Relaxed surfaces of TiZn5Li2S8 (P-4)

Miller indices refer to the conventional cell with roughly a = 5.4 Å, c = 10.8 Å. A slab's termination, or an adsorbate's site, needn't be the most stable one. Unless it was free, the lattice is the bulk crystal's, which may come from another functional.

A (001) slab (2 Li, 8 S, 1 Ti and 5 Zn atoms), relaxed in r2SCAN with the first 6 atoms held:
16
Lattice="5.4418 0 0 0 5.4418 0 0 0 25.3036" pbc="T T F"
S 1.373 1.356 11.164
S 4.069 4.086 11.164
Zn 0 2.721 12.302
Li 2.721 0 12.49
S 4.171 1.393 13.931
S 1.271 4.049 13.931
Zn 2.721 0 8.214
S 4.214 1.489 8.433
S 1.228 3.953 8.433
Zn 0 0 9.812
Zn 2.721 2.721 9.802
Ti 0 0 15.231
Zn 2.721 2.721 15.21
S 1.444 1.19 16.522
S 3.998 4.252 16.522
Li 0 2.721 17.336

A (102) slab (6 Li, 24 S, 3 Ti and 15 Zn atoms), relaxed in r2SCAN with the first 16 atoms held:
48
Lattice="5.4418 0 0 0 15.3271 0 0 0 24.4462" pbc="T T F"
S 4.086 1.853 11.229
Li 0 3.743 11.221
S 4.049 5.787 11.223
Ti 0 7.599 11.245
S 4.171 9.497 11.182
S 4.069 13.357 11.249
Zn 0 15.262 11.245
Zn 0 11.587 11.403
Zn 2.721 1.679 13.003
S 1.271 7.519 13.143
Zn 2.721 5.667 13.161
Li 2.721 9.522 13.185
S 1.373 11.418 13.172
Zn 2.721 13.33 13.161
S 1.356 15.229 13.162
S 1.393 3.728 13.265
S 3.955 1.871 7.284
S 4.004 5.667 7.253
S 4.342 13.348 7.271
S 3.984 9.739 7.374
Ti 5.386 11.456 7.511
Li 5.205 7.573 7.577
Zn 5.207 0.202 7.948
Zn 5.069 3.783 7.853
Zn 2.734 5.596 9.097
Zn 2.729 1.875 9.323
S 1.373 3.776 9.315
S 1.316 11.399 9.293
Li 2.785 13.374 9.306
S 1.37 7.593 9.367
Zn 2.711 9.488 9.381
S 1.421 15.267 9.356
S 4.081 1.882 15.007
S 4.142 5.663 15.039
S 4.076 13.314 15.033
Ti 5.416 3.739 15.082
S 4.108 9.485 15.054
Zn 5.415 11.433 15.15
Li 0.079 15.159 15.264
Zn 5.404 7.674 15.436
Zn 2.337 1.633 16.5
Zn 2.366 9.542 16.531
Zn 2.404 13.312 16.545
S 1.199 3.627 16.921
Li 2.555 5.634 16.891
S 1.406 7.595 17.105
S 1.279 11.425 17.058
S 1.402 15.173 17.281

A (103) slab (8 Li, 32 S, 4 Ti and 20 Zn atoms), relaxed in r2SCAN with the first 25 atoms held:
64
Lattice="5.4418 0 0 0 19.5701 0 0 0 27.6452" pbc="T T F"
Zn 0 5.292 11.663
S 4.069 7.058 11.859
S 1.393 16.79 11.95
Zn 0 8.927 12.228
Zn 2.721 18.712 12.228
S 1.271 0.962 12.573
S 4.086 10.81 12.587
Li 2.721 2.918 13.006
Li 0 12.666 12.95
S 1.373 4.78 13.365
S 4.049 14.669 13.352
Zn 2.721 6.657 13.728
Ti 0 16.442 13.728
S 4.171 18.316 14.038
S 1.356 8.519 14.102
Zn 2.721 10.292 14.293
Zn 0 0.752 14.664
S 4.069 2.518 14.86
S 1.393 12.251 14.951
Zn 0 4.387 15.229
Zn 2.721 14.172 15.229
S 4.086 6.271 15.588
S 1.271 15.993 15.574
Li 0 8.126 15.951
Li 2.721 17.948 16.007
S 3.864 4.338 7.528
Ti 5.342 5.874 7.836
S 4.308 7.826 7.919
S 3.995 11.549 8.741
S 1.241 1.691 8.97
Zn 5.203 9.711 8.998
Zn 2.582 3.494 9.371
S 4.074 15.31 9.465
S 1.253 5.498 9.614
Zn 5.079 13.318 9.664
Li 2.773 7.402 9.894
Li 5.295 17.194 10.013
S 1.418 9.274 10.398
S 4.013 19.182 10.356
Ti 5.368 1.383 10.706
Zn 2.725 11.176 10.679
S 4.125 3.313 11.114
S 1.391 13.044 11.109
Zn 2.707 14.899 11.166
S 4.048 10.133 16.334
S 1.368 0.275 16.436
Zn 2.665 2.195 16.639
Ti 5.4 11.943 16.718
Zn 2.305 6.16 16.933
S 4.113 13.826 17.092
S 1.373 4.076 17.173
Zn 2.252 9.64 17.68
Zn 5.432 15.733 17.684
S 4.054 17.599 17.92
Li 4.653 4.206 18.047
S 1.261 7.735 18.066
Zn 5.393 19.481 18.232
S 1.157 11.491 18.535
S 4.15 1.919 18.599
Li 2.505 13.47 18.86
Zn 2.289 17.217 19.307
S 1.246 15.287 19.493
Zn 2.602 0.828 19.562
S 1.156 19.011 20.253

A (101) slab (6 Li, 24 S, 3 Ti and 15 Zn atoms), relaxed in r2SCAN with the first 22 atoms held:
48
Lattice="5.4418 0 0 0 12.0863 0 0 0 29.2961" pbc="T T F"
Li 0 3.522 11.603
Li 2.721 9.625 11.633
S 4.086 1.731 12.209
S 1.271 7.712 12.228
Zn 2.721 5.961 12.833
Zn 0 12.004 12.833
S 4.069 10.199 13.441
S 1.393 4.155 13.546
Zn 2.721 2.129 13.947
Zn 0 8.568 14.147
S 4.171 6.516 14.6
S 1.356 0.495 14.661
Ti 0 4.736 15.262
Zn 2.721 10.779 15.262
S 4.049 3.01 15.816
S 1.373 8.969 15.878
Li 0 1.072 16.462
Li 2.721 7.175 16.492
S 1.271 5.262 17.087
S 4.086 11.367 17.068
Zn 2.721 3.511 17.692
Zn 0 9.554 17.692
S 4.051 4.301 7.184
Zn 4.809 2.538 8.284
S 3.76 0.513 8.388
Zn 2.27 4.29 8.409
S 1.068 6.446 8.529
Zn 5.197 11.486 9.542
Zn 2.856 7.185 9.558
S 1.186 2.839 9.694
S 4.233 8.949 9.714
Zn 2.679 1.162 10.413
Ti 0.02 7.175 10.415
S 3.956 5.523 10.869
S 1.354 11.398 10.992
S 1.394 1.69 18.282
S 4.126 7.728 18.288
Zn 2.77 11.862 18.836
Zn 5.359 6.068 19.255
S 4.074 4.124 19.475
S 1.354 10.174 19.543
Zn 2.392 8.16 19.705
Ti 5.341 2.22 20.057
S 4.092 0.457 20.635
S 1.387 6.54 20.852
Li 2.368 4.438 21.191
Li 0.88 11.825 21.297
S 1.133 2.461 21.805

A (120) slab (20 Li, 80 S, 10 Ti and 50 Zn atoms), relaxed in r2SCAN with the first 56 atoms held:
160
Lattice="12.1683 0 0 0 21.5839 0 0 0 26.8683" pbc="T T F"
S 3.041 4.058 11.622
S 9.113 6.734 11.607
S 3.041 14.85 11.622
S 9.113 17.526 11.607
S 9.058 1.292 11.674
S 3.108 9.5 11.678
S 9.058 12.083 11.674
S 3.108 20.292 11.678
Zn 1.217 0 12.217
Zn 7.301 2.92 12.217
Zn 1.217 5.396 12.217
Li 7.301 8.06 12.217
Zn 1.217 10.792 12.217
Zn 7.301 13.712 12.217
Zn 1.217 16.188 12.217
Li 7.301 18.852 12.217
S 5.544 1.292 12.76
S 11.561 4.058 12.812
S 5.489 6.734 12.827
S 11.494 9.5 12.757
S 5.544 12.083 12.76
S 11.561 14.85 12.812
S 5.489 17.526 12.827
S 11.494 20.292 12.757
Ti 9.735 0 13.434
Li 3.65 2.732 13.434
Zn 9.735 5.396 13.434
Zn 3.65 7.872 13.434
Ti 9.735 10.792 13.434
Li 3.65 13.524 13.434
Zn 9.735 16.188 13.434
Zn 3.65 18.664 13.434
S 1.812 6.734 14.041
S 1.812 17.526 14.041
S 1.757 1.292 14.108
S 7.908 4.058 14.056
S 7.975 9.5 14.111
S 1.757 12.083 14.108
S 7.908 14.85 14.056
S 7.975 20.292 14.111
Zn 6.084 0 14.651
Zn 0 2.92 14.651
Zn 6.084 5.396 14.651
Li 0 8.06 14.651
Zn 6.084 10.792 14.651
Zn 0 13.712 14.651
Zn 6.084 16.188 14.651
Li 0 18.852 14.651
S 10.412 1.292 15.194
S 4.26 4.058 15.246
S 4.193 9.5 15.191
S 10.412 12.083 15.194
S 4.26 14.85 15.246
S 4.193 20.292 15.191
S 10.357 6.734 15.261
S 10.357 17.526 15.261
S 0.203 0.798 6.987
Li 9.004 19.88 7.483
S 8.191 5.922 7.664
S 8.227 11.803 7.736
S 7.973 17.66 7.746
S 8.706 0.931 7.767
S 1.808 3.91 7.758
Li 8.263 3.377 7.874
S 1.361 9.682 7.871
S 1.8 14.58 7.913
Zn 6.212 6.277 8.329
Zn 9.322 13.507 8.265
Zn 3.241 16.063 8.46
Ti 10.963 0.996 8.626
Zn 1.714 1.744 8.568
Ti 11.916 10.78 8.618
Li 6.339 13.021 8.766
Zn 6.324 18.549 8.827
Zn 0.104 4.762 8.999
Zn 0.273 15.827 9.035
S 3.924 1.069 9.148
S 10.394 3.548 9.096
S 4.278 6.57 9.231
S 4.253 12.001 9.239
S 10.331 15.088 9.237
S 10.359 9.323 9.273
S 4.274 17.709 9.327
S 10.421 20.288 9.299
Zn 3.075 4.6 9.405
Li 2.433 8.155 9.599
Zn 8.41 16.491 9.689
Zn 8.508 10.685 9.784
Li 2.372 19.112 9.773
Zn 8.479 21.51 9.819
Zn 8.634 5.286 9.854
Zn 2.527 13.366 9.922
S 6.73 3.933 10.304
S 0.626 6.617 10.287
S 6.617 9.467 10.293
S 6.743 14.866 10.267
S 6.563 20.303 10.308
S 0.435 1.235 10.436
S 0.561 12.097 10.364
S 0.663 17.578 10.366
Ti 4.758 0.091 10.903
Zn 10.987 7.828 10.989
Ti 4.915 10.75 10.975
Zn 10.899 18.781 10.954
Li 10.888 13.526 11.071
Zn 4.939 16.098 11.13
Li 10.939 2.67 11.168
Zn 5.02 5.266 11.183
Zn 2.362 5.306 15.739
Li 8.53 13.462 15.7
Zn 2.281 16.058 15.685
Li 8.582 2.734 15.797
Zn 8.57 7.989 15.914
Zn 8.482 18.62 15.88
Ti 2.386 21.542 15.893
Ti 2.543 10.883 15.965
S 6.866 12.027 16.432
S 6.74 1.305 16.504
S 6.638 6.786 16.503
S 0.558 4.074 16.602
S 0.738 9.511 16.56
S 0.571 14.725 16.565
S 6.675 17.409 16.582
S 0.684 20.259 16.575
Zn 4.774 2.574 16.946
Zn 10.99 10.718 17.049
Zn 10.835 16.078 17.014
Li 4.929 8.32 17.095
Zn 10.961 21.477 17.085
Zn 11.059 5.699 17.18
Li 4.868 18.947 17.269
S 3.027 6.917 17.541
Zn 4.226 15.392 17.463
S 3.048 1.209 17.63
S 9.139 4.296 17.632
S 9.048 9.496 17.57
S 3.022 17.362 17.637
S 9.11 20.115 17.595
S 3.377 11.861 17.72
Zn 7.028 5.035 17.833
S 9.075 14.34 17.772
Zn 7.197 15.554 17.869
Zn 0.977 7.757 18.042
Li 0.962 2.229 18.103
Ti 8.506 11.788 18.242
Ti 7.553 21.572 18.25
Zn 5.587 12.536 18.3
Zn 4.06 5.271 18.408
Zn 1.089 17.069 18.539
Zn 10.147 2.715 18.603
S 5.501 3.788 18.955
Li 11.206 14.169 18.994
S 5.94 20.474 18.997
S 11.243 1.011 19.132
S 11.497 6.868 19.122
S 10.763 11.723 19.102
S 5.493 14.702 19.111
S 11.278 16.714 19.205
Li 10.465 9.088 19.385
S 7.098 11.59 19.881

A (110) slab (12 Li, 48 S, 6 Ti and 30 Zn atoms), relaxed in r2SCAN with the first 48 atoms held:
96
Lattice="7.6959 0 0 0 21.5839 0 0 0 26.3248" pbc="T T F"
S 3.762 1.292 11.198
Li 5.772 2.732 11.238
Zn 1.924 2.92 11.238
S 0.012 6.734 11.233
S 3.836 6.734 11.244
Zn 5.772 7.872 11.238
Li 1.924 8.06 11.238
S 3.762 12.083 11.198
Li 5.772 13.524 11.238
Zn 1.924 13.712 11.238
S 0.012 17.526 11.233
S 3.836 17.526 11.244
Zn 5.772 18.664 11.238
Li 1.924 18.852 11.238
S 0.086 1.292 11.279
S 0.086 12.083 11.279
S 5.812 9.5 13.076
S 5.812 20.292 13.076
Ti 0 0 13.162
Zn 3.848 0 13.162
S 1.93 4.058 13.175
S 5.766 4.058 13.15
Zn 0 5.396 13.162
Zn 3.848 5.396 13.162
S 1.884 9.5 13.248
Ti 0 10.792 13.162
Zn 3.848 10.792 13.162
S 1.93 14.85 13.175
S 5.766 14.85 13.15
Zn 0 16.188 13.162
Zn 3.848 16.188 13.162
S 1.884 20.292 13.248
S 7.61 1.292 15.046
S 7.61 12.083 15.046
S 3.934 1.292 15.127
Li 1.924 2.732 15.086
Zn 5.772 2.92 15.086
S 3.86 6.734 15.081
S 7.684 6.734 15.092
Zn 1.924 7.872 15.086
Li 5.772 8.06 15.086
S 3.934 12.083 15.127
Li 1.924 13.524 15.086
Zn 5.772 13.712 15.086
S 3.86 17.526 15.081
S 7.684 17.526 15.092
Zn 1.924 18.664 15.086
Li 5.772 18.852 15.086
S 7.666 1.198 7.26
S 4.04 6.933 7.461
Zn 1.968 7.306 7.485
Li 5.698 8.579 7.474
S 3.911 1.188 7.57
Li 1.866 2.442 7.681
S 7.568 7.186 7.657
Zn 5.9 2.289 7.968
S 2.394 11.406 8.043
S 5.933 10.958 8.359
Zn 0.368 11.481 9.04
Ti 4.227 12.307 8.999
Zn 0.031 21.436 9.034
S 5.425 14.585 9.094
Zn 3.888 5.421 9.221
Zn 7.663 5.456 9.224
S 1.709 14.766 9.198
S 5.79 4.101 9.283
S 1.916 4.157 9.298
S 1.967 20.182 9.266
Ti 3.828 21.432 9.326
S 5.758 20.176 9.423
Zn 7.436 15.761 9.833
Zn 3.638 15.858 9.788
Zn 0.259 4.969 16.491
Zn 4.057 5.066 16.536
S 1.938 9.384 16.902
Ti 3.868 10.64 16.999
S 1.906 14.893 17.041
S 5.779 14.949 17.026
S 5.987 3.974 17.127
S 5.729 9.39 17.059
Zn 0.033 16.248 17.101
Zn 3.808 16.213 17.104
S 2.271 3.793 17.231
Zn 7.328 0.689 17.285
Ti 3.469 1.515 17.325
Zn 7.665 10.644 17.29
S 1.762 0.166 17.966
S 5.302 0.614 18.282
Zn 1.796 13.081 18.357
Li 5.83 13.234 18.644
S 0.128 17.978 18.668
S 3.785 11.98 18.755
Zn 5.728 18.098 18.84
S 3.656 17.725 18.864
Li 1.998 19.371 18.851
S 0.03 11.99 19.065
